Relaxed surfaces of InAlY4Si4 (P4/m)

Miller indices refer to the conventional cell with roughly a = 7.0 Å, c = 4.2 Å. A slab's termination, or an adsorbate's site, needn't be the most stable one. Unless it was free, the lattice is the bulk crystal's, which may come from another functional.

A (100) slab (4 Al, 4 In, 16 Si and 16 Y atoms), relaxed in r2SCAN:
40
Lattice="4.2716 0 0 0 14.002 0 0 0 29.302" pbc="T T F"
In 0 13.856 7.678
Si 0 11.2 8.631
Si 0 4.092 8.655
Y 2.136 2.204 8.777
Y 2.136 9.365 8.937
Y 2.136 5.624 9.857
Y 2.136 12.69 9.962
Si 0 7.862 10.254
Si 0 0.888 10.387
Al 0 3.48 11.099
Al 0 10.501 11.14
Si 0 6.122 11.902
Si 0 13.132 11.987
Y 2.136 1.27 12.397
Y 2.136 8.267 12.351
Y 2.136 4.754 13.395
Y 2.136 11.741 13.418
Si 0 2.743 13.745
Si 0 9.73 13.748
In 0 7.004 14.623
In 0 13.999 14.679
Si 0 4.258 15.557
Si 0 11.273 15.554
Y 2.136 2.247 15.907
Y 2.136 9.262 15.884
Y 2.136 5.731 16.905
Y 2.136 12.736 16.951
Si 0 7.871 17.315
Si 0 0.879 17.4
Al 0 3.521 18.203
Al 0 10.502 18.162
Si 0 6.113 18.915
Si 0 13.141 19.048
Y 2.136 8.313 19.34
Y 2.136 1.377 19.445
Y 2.136 11.638 20.365
Y 2.136 4.797 20.525
Si 0 2.909 20.647
Si 0 9.803 20.671
In 0 7.147 21.624

A (100) slab (2 Al, 2 In, 8 Si and 8 Y atoms), relaxed in r2SCAN with the first 7 atoms held:
20
Lattice="4.2716 0 0 0 7.001 0 0 0 28.3971" pbc="T T F"
Si 0 6.096 11.923
Y 2.136 1.259 12.392
Y 2.136 4.742 13.392
Si 0 2.728 13.746
In 0 0 14.651
Si 0 4.273 15.556
Y 2.136 2.259 15.91
In 0 6.772 7.649
Si 0 4.099 8.61
Y 2.136 2.17 8.718
Y 2.136 5.594 9.92
Si 0 0.861 10.345
Al 0 3.464 11.102
Y 2.136 5.739 16.918
Si 0 0.871 17.363
Al 0 3.509 18.17
Si 0 6.126 19.006
Y 2.136 1.298 19.416
Y 2.136 4.637 20.322
Si 0 2.831 20.627

A (110) slab (3 Al, 3 In, 12 Si and 12 Y atoms), relaxed in r2SCAN with the first 12 atoms held:
30
Lattice="4.2716 0 0 0 9.9009 0 0 0 29.569" pbc="T T F"
Si 0 7.332 12.018
Y 2.136 2.487 12.6
In 0 0 13.307
Al 0 4.95 13.307
Y 2.136 7.414 14.014
Si 0 2.569 14.597
Si 0 6.24 15.689
Y 2.136 0.707 15.795
Y 2.136 4.244 15.771
Si 0 8.612 15.876
Si 0 2.382 16.969
Y 2.136 7.438 17.551
Y 2.136 7.563 7.731
In 0 4.99 8.186
Al 0 9.82 8.489
Y 2.136 2.416 8.95
Si 0 7.46 9.632
Si 0 1.282 10.695
Si 0 3.651 10.771
Y 2.136 5.651 10.866
Y 2.136 9.166 10.891
In 0 4.939 18.316
Al 0 9.886 18.291
Y 2.136 2.434 19.038
Si 0 7.483 19.591
Si 0 1.242 20.605
Si 0 3.597 20.742
Y 2.136 5.621 20.934
Y 2.136 9.181 20.922
Si 0 7.408 21.917

A (210) slab (8 Al, 8 In, 32 Si and 32 Y atoms), relaxed in r2SCAN:
80
Lattice="8.5431 0 0 0 15.6547 0 0 0 27.8238" pbc="T T F"
Al 0 14.14 7.92
Si 0 11.518 8.037
Si 4.272 11.297 8.102
Si 0 7.345 8.253
Si 4.272 7.343 8.25
Y 2.11 9.322 8.452
Y 6.433 9.322 8.452
Y 2.076 0.682 9.075
Y 6.468 0.682 9.075
In 4.272 3.128 9.202
In 0 3.175 9.2
Y 2.143 5.754 9.278
Y 6.4 5.754 9.278
Y 2.208 12.674 9.658
Y 6.335 12.674 9.658
Si 4.272 14.712 10.194
Si 4.272 10.512 10.285
Si 0 10.606 10.254
Si 0 14.601 10.378
Al 0 7.875 10.714
Al 4.272 7.854 10.726
Si 0 1.157 11.199
Si 4.272 1.176 11.208
Si 0 5.137 11.238
Si 4.272 5.146 11.23
Y 2.139 3.034 11.878
Y 6.404 3.034 11.878
Y 2.137 9.952 12.218
Y 6.406 9.952 12.218
In 0 12.529 12.284
In 4.272 12.526 12.282
Y 2.163 15.12 12.428
Y 6.38 15.12 12.428
Y 2.135 6.383 12.901
Y 6.408 6.383 12.901
Si 0 8.3 13.436
Si 0 4.269 13.462
Si 4.272 4.287 13.464
Si 4.272 8.294 13.457
Al 0 1.557 13.921
Al 4.272 1.574 13.903
Si 0 10.491 14.366
Si 4.272 10.486 14.388
Si 0 14.499 14.36
Si 4.272 14.516 14.361
Y 2.136 12.403 14.923
Y 6.407 12.403 14.923
Y 2.108 3.665 15.396
Y 6.435 3.665 15.396
In 0 6.259 15.542
In 4.272 6.257 15.54
Y 2.135 8.834 15.606
Y 6.408 8.834 15.606
Y 2.133 0.097 15.946
Y 6.41 0.097 15.946
Si 0 1.955 16.616
Si 4.272 1.974 16.625
Si 0 13.64 16.594
Si 4.272 13.649 16.586
Al 0 10.931 17.098
Al 4.272 10.91 17.109
Si 4.272 4.185 17.446
Si 0 8.273 17.539
Si 0 4.074 17.63
Si 4.272 8.18 17.57
Y 2.063 6.112 18.166
Y 6.48 6.112 18.166
Y 2.128 13.032 18.545
Y 6.415 13.032 18.545
In 0 0.003 18.621
In 4.272 15.61 18.624
Y 2.196 2.449 18.749
Y 6.347 2.449 18.749
Y 2.162 9.463 19.372
Y 6.382 9.463 19.372
Si 0 11.443 19.573
Si 4.272 11.441 19.57
Si 0 7.489 19.722
Si 4.272 7.267 19.787
Al 4.272 4.646 19.903

A (310) slab (5 Al, 5 In, 20 Si and 20 Y atoms), relaxed in r2SCAN:
50
Lattice="4.2716 0 0 0 22.1391 0 0 0 25.1412" pbc="T T F"
Si 0 19.87 7.724
Y 2.136 13.112 7.759
Y 2.136 9.131 7.882
Si 0 1.905 8.106
Si 0 7.172 8.079
In 0 15.467 8.111
Y 2.136 21.844 8.167
Al 0 4.547 8.535
Si 0 11.167 8.474
Y 2.136 18.134 8.549
Si 0 13.183 9.797
Y 2.136 2.759 9.991
Y 2.136 6.339 9.988
Si 0 0.657 10.153
Al 0 19.982 10.223
In 0 8.831 10.365
Si 0 17.155 10.379
Y 2.136 14.969 10.745
Y 2.136 11.371 10.795
Si 0 4.554 11.06
Y 2.136 21.838 11.942
Si 0 6.58 12.236
Y 2.136 18.158 12.167
Si 0 15.995 12.485
In 0 2.214 12.571
Al 0 13.283 12.571
Si 0 10.572 12.656
Si 0 19.987 12.905
Y 2.136 8.409 12.974
Y 2.136 4.729 13.199
Si 0 22.013 14.081
Y 2.136 15.196 14.346
Y 2.136 11.598 14.396
Si 0 9.412 14.762
In 0 17.736 14.776
Al 0 6.585 14.918
Si 0 3.771 14.988
Y 2.136 1.668 15.15
Y 2.136 20.227 15.153
Si 0 13.384 15.345
Y 2.136 8.433 16.592
Al 0 22.02 16.606
Si 0 15.4 16.667
Si 0 2.522 17.035
Y 2.136 4.723 16.974
In 0 11.1 17.03
Si 0 19.395 17.062
Y 2.136 17.436 17.259
Si 0 6.697 17.417
Y 2.136 13.455 17.383

A (130) slab (5 Al, 5 In, 20 Si and 20 Y atoms), relaxed in r2SCAN:
50
Lattice="4.2716 0 0 0 22.1391 0 0 0 25.4764" pbc="T T F"
Si 0 20.106 7.754
Y 2.136 4.471 7.934
Y 2.136 8.451 8.088
Si 0 10.312 8.32
Si 0 16.019 8.269
Y 2.136 18.129 8.355
Al 0 2.285 8.533
In 0 13.182 8.458
Y 2.136 21.887 8.63
Si 0 6.494 8.692
Si 0 4.431 9.895
Y 2.136 11.318 10.102
Y 2.136 14.991 10.144
In 0 19.885 10.402
Al 0 8.894 10.534
Si 0 16.969 10.452
Si 0 0.645 10.554
Y 2.136 2.699 10.949
Y 2.136 6.35 10.92
Si 0 13.24 11.25
Si 0 11.082 12.192
Y 2.136 17.962 12.209
Y 2.136 21.681 12.393
In 0 4.428 12.738
Si 0 7.296 12.71
Al 0 15.497 12.738
Si 0 1.56 12.766
Y 2.136 9.314 13.084
Y 2.136 13.033 13.268
Si 0 19.912 13.285
Si 0 17.755 14.227
Y 2.136 6.157 14.527
Y 2.136 2.506 14.557
Si 0 8.211 14.922
Al 0 22.1 14.942
Si 0 14.026 15.025
In 0 11.11 15.074
Y 2.136 16.004 15.332
Y 2.136 19.677 15.374
Si 0 4.424 15.581
Si 0 2.361 16.784
Y 2.136 9.107 16.847
Al 0 6.571 16.944
In 0 17.813 17.018
Y 2.136 12.866 17.121
Si 0 14.976 17.207
Si 0 20.683 17.157
Y 2.136 0.405 17.389
Y 2.136 4.385 17.543
Si 0 10.889 17.722

A (120) slab (8 Al, 8 In, 32 Si and 32 Y atoms), relaxed in r2SCAN:
80
Lattice="4.2716 0 0 0 31.3095 0 0 0 27.8238" pbc="T T F"
In 0 31.117 7.73
Si 0 6.744 8.036
Si 0 2.628 8.096
Si 0 18.467 8.102
Si 0 22.572 8.154
Y 2.136 4.718 8.402
Y 2.136 20.54 8.459
Y 2.136 13.141 9.014
Y 2.136 8.396 9.123
Y 2.136 28.987 9.143
Y 2.136 24.199 9.272
Al 0 10.902 9.38
Y 2.136 17.124 9.619
Al 0 26.629 9.553
Y 2.136 1.397 9.774
Si 0 15.008 9.964
Si 0 19.101 10.334
Si 0 3.324 10.367
Si 0 30.784 10.505
In 0 6.179 10.636
In 0 21.949 10.74
Si 0 12.872 10.994
Si 0 9.012 11.152
Si 0 28.545 11.201
Si 0 24.756 11.34
Y 2.136 11.015 11.81
Y 2.136 26.714 12.026
Y 2.136 4.067 12.248
Y 2.136 14.701 12.196
Al 0 17.291 12.239
Y 2.136 19.774 12.233
Al 0 1.563 12.36
Y 2.136 30.325 12.499
Y 2.136 7.683 12.857
Y 2.136 23.384 12.995
Si 0 9.638 13.447
Si 0 5.831 13.577
Si 0 21.503 13.622
Si 0 25.329 13.68
In 0 12.528 13.783
In 0 28.174 14.041
Si 0 15.373 14.143
Si 0 3.562 14.247
Si 0 19.199 14.202
Si 0 31.064 14.376
Y 2.136 17.318 14.829
Y 2.136 1.709 14.967
Y 2.136 10.378 15.325
Al 0 7.83 15.464
Y 2.136 5.325 15.576
Y 2.136 20.929 15.591
Al 0 23.412 15.585
Y 2.136 26.002 15.628
Y 2.136 13.988 15.798
Y 2.136 29.687 16.013
Si 0 15.946 16.483
Si 0 12.157 16.623
Si 0 0.381 16.672
Si 0 27.83 16.83
In 0 18.753 17.084
In 0 3.213 17.188
Si 0 9.918 17.318
Si 0 6.069 17.457
Si 0 21.601 17.49
Si 0 25.695 17.859
Y 2.136 7.996 18.05
Y 2.136 23.578 18.205
Al 0 14.073 18.271
Al 0 29.801 18.444
Y 2.136 16.504 18.552
Y 2.136 0.997 18.701
Y 2.136 11.715 18.681
Y 2.136 27.561 18.809
Y 2.136 4.675 19.422
Y 2.136 20.163 19.365
Si 0 6.765 19.727
Si 0 18.13 19.669
Si 0 22.236 19.722
Si 0 2.649 19.788
In 0 9.585 20.094

A (201) slab (4 Al, 4 In, 16 Si and 16 Y atoms), relaxed in r2SCAN:
40
Lattice="7.001 0 0 0 11.0453 0 0 0 24.8223" pbc="T T F"
Si 6.05 1.617 7.721
Si 4.313 7.165 7.713
Y 5.714 9.713 7.947
Y 4.751 4.191 7.984
In 0.001 6.588 8.097
Al 3.565 1.011 8.413
Y 1.213 3.499 8.725
Y 2.257 9.009 8.749
Si 0.879 0.533 8.778
Si 2.716 5.987 8.98
Si 6.142 4.905 10.418
Si 4.265 10.475 10.355
Y 5.753 1.951 10.697
Y 4.728 7.448 10.719
Al 3.505 4.365 11.022
In 6.994 9.875 11.003
Y 2.258 1.301 11.418
Y 1.249 6.811 11.445
Si 0.887 3.868 11.636
Si 2.729 9.33 11.748
Si 4.272 2.752 13.074
Si 6.114 8.214 13.186
Y 5.752 5.27 13.377
Y 4.743 10.781 13.404
In 0.007 2.207 13.819
Al 3.496 7.717 13.801
Y 2.273 4.633 14.103
Y 1.248 10.131 14.125
Si 0.859 7.177 14.404
Si 2.736 1.607 14.467
Si 4.285 6.095 15.842
Si 6.122 0.503 16.044
Y 4.744 3.073 16.074
Y 5.788 8.583 16.097
Al 3.436 0.026 16.409
In 7 5.493 16.725
Y 2.25 7.891 16.838
Y 1.287 2.369 16.875
Si 2.688 4.917 17.109
Si 0.951 10.464 17.102
